Relaxed structures: AlP

In AlP, one Al atom in 18 was replaced by Li or Se. All runs used one cell of 36 atoms, in which the atoms and the lattice relaxed.

Li substituting for Al in AlP (P63/mmc), 1 in 18, relaxed in r2SCAN (VASP):
{"group": "R-3m", "cell": {"a": 10.789, "c": 17.073}, "sites": [["Al", "3b", 0, 0, 0.5], ["Al", "6c", 0, 0, 0.1602], ["Al", "6c", 0, 0, 0.3291], ["Al", "18f", 0, 0.3282, 0], ["Al", "18g", 0, 0.3283, 0.5], ["Li", "3a", 0, 0, 0], ["P", "18h", 0.1068, 0.5534, 0.7533], ["P", "18h", 0.1096, 0.2191, 0.4134], ["P", "18h", 0.1102, 0.5551, 0.4183]]}

Li substituting for Al in AlP (P63/mmc), 1 in 18, relaxed in PBEsol (VASP):
{"group": "R-3m", "cell": {"a": 10.721, "c": 17.235}, "sites": [["Al", "3b", 0, 0, 0.5], ["Al", "6c", 0, 0, 0.1603], ["Al", "6c", 0, 0, 0.329], ["Al", "18f", 0, 0.3286, 0], ["Al", "18g", 0, 0.3282, 0.5], ["Li", "3a", 0, 0, 0], ["P", "18h", 0.1066, 0.5533, 0.7526], ["P", "18h", 0.1097, 0.2194, 0.4133], ["P", "18h", 0.1104, 0.5552, 0.4189]]}

Se substituting for Al in AlP (P63/mmc), 1 in 18, relaxed in r2SCAN (VASP):
{"group": "R-3m", "cell": {"a": 10.761, "c": 17.366}, "sites": [["Al", "3b", 0, 0, 0.5], ["Al", "6c", 0, 0, 0.1732], ["Al", "6c", 0, 0, 0.3359], ["Al", "18f", 0, 0.3354, 0], ["Al", "18g", 0, 0.3369, 0.5], ["P", "18h", 0.1095, 0.5547, 0.0849], ["P", "18h", 0.1102, 0.5551, 0.4145], ["P", "18h", 0.1111, 0.2222, 0.0852], ["Se", "3a", 0, 0, 0]]}

Se substituting for Al in AlP (P63/mmc), 1 in 18, relaxed in PBEsol (VASP):
{"group": "R-3m", "cell": {"a": 10.722, "c": 17.416}, "sites": [["Al", "3b", 0, 0, 0.5], ["Al", "6c", 0, 0, 0.1727], ["Al", "6c", 0, 0, 0.336], ["Al", "18f", 0, 0.3354, 0], ["Al", "18g", 0, 0.3372, 0.5], ["P", "18h", 0.1093, 0.5546, 0.0852], ["P", "18h", 0.1105, 0.5552, 0.4143], ["P", "18h", 0.1109, 0.2217, 0.0849], ["Se", "3a", 0, 0, 0]]}
